Relaxed surfaces of HfTaSe4 (C2/m)

Miller indices refer to the conventional cell with roughly a = 14.9 Å, b = 3.6 Å, c = 6.3 Å, beta = 114.8°. A slab's termination, or an adsorbate's site, needn't be the most stable one. Unless it was free, the lattice is the bulk crystal's, which may come from another functional.

A (100) slab (3 Hf, 12 Se and 3 Ta atoms), relaxed in r2SCAN+rVV10:
18
Lattice="3.6021 0 0 0 6.2705 0 0 0 30.6945" pbc="T T F"
Se 0 2.073 7.486
Se 1.801 5.297 7.504
Ta 0 0.034 9.104
Hf 1.801 3.169 9.094
Se 1.801 1.047 10.694
Se 0 4.26 10.703
Se 1.801 5.241 13.74
Se 0 2.188 13.751
Hf 0 0.064 15.347
Ta 1.801 3.199 15.347
Se 0 4.21 16.943
Se 1.801 1.156 16.955
Se 0 2.138 19.991
Se 1.801 5.351 20
Ta 0 0.093 21.59
Hf 1.801 3.229 21.601
Se 1.801 1.101 23.191
Se 0 4.325 23.208
